Relaxed structures: CsMnF3

In CsMnF3, every Mn atom was replaced by Mo, Sn or Hf. Each began in the structure of CsMnF3, and the atoms and the lattice relaxed within its symmetry.

CsMoF3 (Pm-3m), unstable to distortion according to a learned potential, relaxed in PBEsol (VASP):
{"group": "Pm-3m", "cell": {"a": 4.282}, "sites": [["Cs", "1a", 0, 0, 0], ["F", "3c", 0, 0.5, 0.5], ["Mo", "1b", 0.5, 0.5, 0.5]]}

CsMoF3 (Pm-3m), held on the lattice of CsMnF3, spin-polarized, relaxed in PBEsol (VASP):
{"group": "Pm-3m", "cell": {"a": 4.288}, "sites": [["Cs", "1a", 0, 0, 0], ["F", "3c", 0, 0.5, 0.5], ["Mo", "1b", 0.5, 0.5, 0.5]]}
